Relaxed point defects in Sr3CaO4 (Pm-3m)

Each is one defect in a periodic cell, named by the atoms that it adds and removes. Nearby atoms may have rearranged, and its site needn't be the most stable one. Unless it was free, the lattice is the bulk crystal's, which may come from another functional.

One interstitial S atom (Ca8O32SSr24, charge +4), loosely relaxed in r2SCAN:
65
Lattice="10.1637 0 0 0 10.1637 0 0 0 10.1637" pbc="T T T"
O 7.67 0.038 0.04
Ca 10.009 0.068 0.014
O 4.411 1.974 0.037
Sr 7.621 2.595 0.006
O 9.98 2.576 0.03
Ca 5.077 5.367 0.03
Sr 7.683 7.61 0.035
Sr 2.509 7.669 0.019
O 5.088 7.692 0.047
O 7.559 5.105 0.054
Ca 9.953 5.245 0.061
O 2.704 5.296 0.051
O 0.01 7.715 0.054
S 3.441 1.077 0.82
O 2.784 2.068 1.814
O 7.606 2.539 2.534
Sr 10.053 2.516 2.533
O 0.049 5.046 2.542
Sr 2.569 5.206 2.54
O 0.063 0.02 2.625
O 5.07 5.028 2.583
Sr 7.612 5.108 2.592
O 2.555 7.594 2.562
O 7.625 7.622 2.558
Sr 10.13 7.627 2.586
Sr 5.12 7.662 2.626
Sr 7.64 10.142 2.632
Sr 5.234 2.542 2.761
O 5.122 0.036 2.9
Sr 2.481 9.899 2.956
O 0.017 2.61 5.04
Ca 10.16 5.08 4.993
O 7.694 0.026 5.137
O 5.055 2.621 5.136
Sr 7.635 2.569 5.129
O 2.543 5.074 5.051
Ca 5.098 5.109 5.067
O 7.657 5.086 5.115
O 0.02 7.635 5.113
O 5.068 7.578 5.131
Sr 7.638 7.616 5.124
O 2.514 0.039 5.215
Sr 2.518 2.577 5.163
Sr 2.53 7.58 5.18
Ca 5.155 10.133 5.198
Ca 10.114 10.145 5.153
O 2.51 2.615 7.517
Sr 10.042 2.564 7.541
Sr 2.56 5.226 7.55
Sr 2.527 0.047 7.583
Sr 5.044 2.562 7.577
Sr 7.613 5.098 7.642
Sr 5.108 7.596 7.602
Sr 7.684 10.161 7.592
O 0.021 0.037 7.717
O 7.543 2.542 7.669
Sr 0.002 7.633 7.655
O 7.624 7.638 7.682
O 2.559 7.706 7.682
O 5.114 10.158 7.721
O 5.073 5.058 7.802
O 0.063 5.053 7.894
Sr 2.028 3.145 9.735
Ca 5.493 9.877 9.966
O 2.31 0.603 10.082

One interstitial S atom (Ca8O32SSr24, charge -1, atomic moments summing to 0.7 μB), loosely relaxed in r2SCAN:
65
Lattice="10.1637 0 0 0 10.1637 0 0 0 10.1637" pbc="T T T"
Sr 2.6 2.641 0.04
O 5.133 2.612 0.043
Sr 7.689 2.602 0.021
Ca 5.058 5.093 0.046
O 7.447 5.076 0.022
O 2.561 5.157 0.034
O 5.056 7.479 0.035
Sr 2.53 7.723 0.046
Ca 0.087 5.168 0.12
Sr 7.474 7.469 0.06
Ca 5.285 0.16 0.163
S 1.164 0.323 0.428
Sr 0.07 2.428 2.438
O 7.627 7.635 2.548
Sr 0.027 7.755 2.533
O 5.139 0.042 2.609
Sr 7.685 0.023 2.599
O 2.617 2.606 2.612
Sr 5.127 2.606 2.6
O 7.666 2.557 2.553
O 0.033 5.116 2.57
Sr 2.556 5.127 2.588
O 5.104 5.117 2.597
Sr 7.674 5.082 2.566
Sr 5.083 7.638 2.574
O 2.564 7.67 2.586
Sr 2.639 0.038 2.689
O 10.059 10.151 3.039
Ca 0.024 5.047 5.036
O 0.015 7.469 5.049
Ca 5.069 0.044 5.103
O 7.447 0.025 5.079
O 0.032 2.578 5.113
Sr 2.556 2.596 5.132
O 5.103 2.598 5.116
Sr 7.672 2.569 5.078
O 2.586 5.114 5.112
Ca 5.099 5.114 5.115
O 7.579 5.104 5.099
Sr 2.552 7.64 5.109
O 5.092 7.601 5.111
Sr 7.647 7.647 5.074
O 2.562 0.034 5.169
Ca 0.084 0.116 5.178
O 10.045 10.104 7.435
O 5.058 0.034 7.472
Sr 7.47 0.065 7.469
O 0.01 5.054 7.453
Sr 0.023 7.472 7.475
Sr 5.078 2.572 7.646
O 7.624 2.553 7.634
Sr 2.547 5.103 7.647
O 5.087 5.112 7.595
Sr 7.639 5.078 7.641
Sr 2.524 0.04 7.711
Sr 0.018 2.553 7.731
O 2.554 2.578 7.675
O 2.516 7.649 7.655
Sr 5.051 7.666 7.664
O 7.655 7.701 7.696
Ca 9.453 9.49 9.479
O 10.081 3.016 10.138
O 10.034 7.424 10.082
O 3.219 10.12 10.075
O 7.503 0.005 10.161

One interstitial S atom (Ca8O32SSr24, charge +1, atomic moments summing to 0.8 μB), relaxed in r2SCAN:
65
Lattice="10.1637 0 0 0 10.1637 0 0 0 10.1637" pbc="T T T"
O 2.763 0.01 0.003
O 5.088 2.567 0.021
Sr 7.654 2.552 0.004
O 2.546 5.113 0.026
Ca 5.063 5.056 0.009
O 7.51 5.056 0
Sr 7.499 7.498 0.005
O 5.043 7.593 0.005
Sr 2.531 7.668 0.021
Sr 2.514 2.533 0.072
S 0.595 0.336 1.405
O 5.216 0.03 2.511
Sr 7.618 0.025 2.515
O 7.711 2.555 2.542
Sr 7.636 5.102 2.543
O 0.033 5.17 2.549
Sr 0.034 7.603 2.521
O 7.671 7.655 2.52
O 2.632 2.611 2.629
Sr 5.152 2.614 2.556
Sr 0.053 2.764 2.612
Sr 2.605 5.134 2.565
O 5.119 5.122 2.555
Sr 5.124 7.619 2.55
O 2.571 7.707 2.562
Sr 2.882 0.047 2.727
O 10.147 0.029 2.899
O 7.577 0.022 5.036
O 0.02 7.634 5.031
O 2.561 0.026 5.138
Ca 5.143 0.027 5.137
O 0.026 2.608 5.1
Sr 2.577 2.591 5.133
O 5.113 2.552 5.099
Sr 7.649 2.572 5.08
Ca 0.041 5.084 5.094
O 2.55 5.118 5.104
Ca 5.112 5.093 5.103
O 7.606 5.109 5.081
Sr 2.573 7.632 5.094
Sr 7.641 7.64 5.062
O 5.104 7.662 5.084
Ca 0.073 0.025 5.197
Sr 7.492 0.044 7.483
O 0.007 5.066 7.524
Sr 0.039 7.485 7.48
O 10.149 10.157 7.455
Sr 2.563 0.021 7.643
O 5.062 0.017 7.552
O 7.635 2.539 7.627
Sr 0.016 2.573 7.637
O 5.089 5.103 7.578
Sr 7.619 5.073 7.625
O 2.537 7.641 7.64
Sr 5.074 7.626 7.63
O 2.545 2.547 7.679
Sr 5.074 2.573 7.656
Sr 2.562 5.077 7.657
O 7.683 7.688 7.651
Ca 9.607 9.621 9.504
O 10.15 2.836 10.142
O 10.095 7.494 10.066
O 7.507 10.119 10.084
Ca 5.124 0.026 10.162
Ca 0.056 5.124 10.153

One interstitial S atom (Ca8O32SSr24, charge +3, atomic moments summing to 0.8 μB), loosely relaxed in r2SCAN:
65
Lattice="10.1637 0 0 0 10.1637 0 0 0 10.1637" pbc="T T T"
Ca 5.216 0.013 0.025
O 5.097 2.543 0.033
Sr 7.639 2.55 0.027
Ca 5.097 5.043 0.04
O 7.556 5.045 0.031
Ca 0.009 5.131 0.023
O 2.605 5.139 0.04
Sr 2.535 7.573 0.043
O 5.021 7.723 0.039
Sr 2.643 2.736 0.06
O 0.051 2.8 0.055
Sr 7.433 7.44 0.12
O 2.184 0.076 0.252
S 0.722 0.575 0.619
O 0.27 0.086 2.055
O 5.157 0.024 2.542
Sr 7.609 0.018 2.532
Sr 0.039 7.573 2.531
O 2.58 2.528 2.582
O 7.719 2.529 2.561
Sr 5.149 2.583 2.583
Sr 0.058 2.713 2.62
O 0.04 5.131 2.597
Sr 2.604 5.126 2.606
O 5.122 5.109 2.571
Sr 7.64 5.081 2.593
Sr 5.106 7.624 2.596
O 2.566 7.705 2.573
O 7.681 7.663 2.574
Sr 2.774 0.029 2.78
O 7.652 0.03 5.028
O 0.037 7.74 5.016
Ca 5.12 0.023 5.122
O 0.034 2.533 5.088
O 5.114 2.526 5.113
Sr 7.65 2.586 5.093
Ca 0.03 5.035 5.1
O 2.562 5.108 5.12
Ca 5.131 5.099 5.139
O 7.64 5.12 5.116
Sr 2.593 7.623 5.112
Sr 7.658 7.645 5.1
O 5.123 7.703 5.124
Ca 0.017 0.017 5.238
O 2.531 0.024 5.16
Sr 2.582 2.581 5.153
Sr 7.445 0.114 7.448
Sr 0.111 7.44 7.435
O 0.033 5.041 7.547
O 10.148 10.152 7.476
Sr 2.534 0.015 7.611
Sr 0.02 2.548 7.642
Sr 5.088 2.592 7.645
Sr 2.593 5.082 7.637
O 5.119 5.125 7.64
Sr 7.647 5.085 7.642
O 5.027 0.034 7.651
O 2.553 2.529 7.724
O 7.649 2.565 7.654
Sr 5.095 7.65 7.656
O 2.568 7.66 7.683
O 7.796 7.797 7.806
Ca 9.305 9.296 9.321
O 10.145 7.434 10.142
O 7.462 10.158 10.154
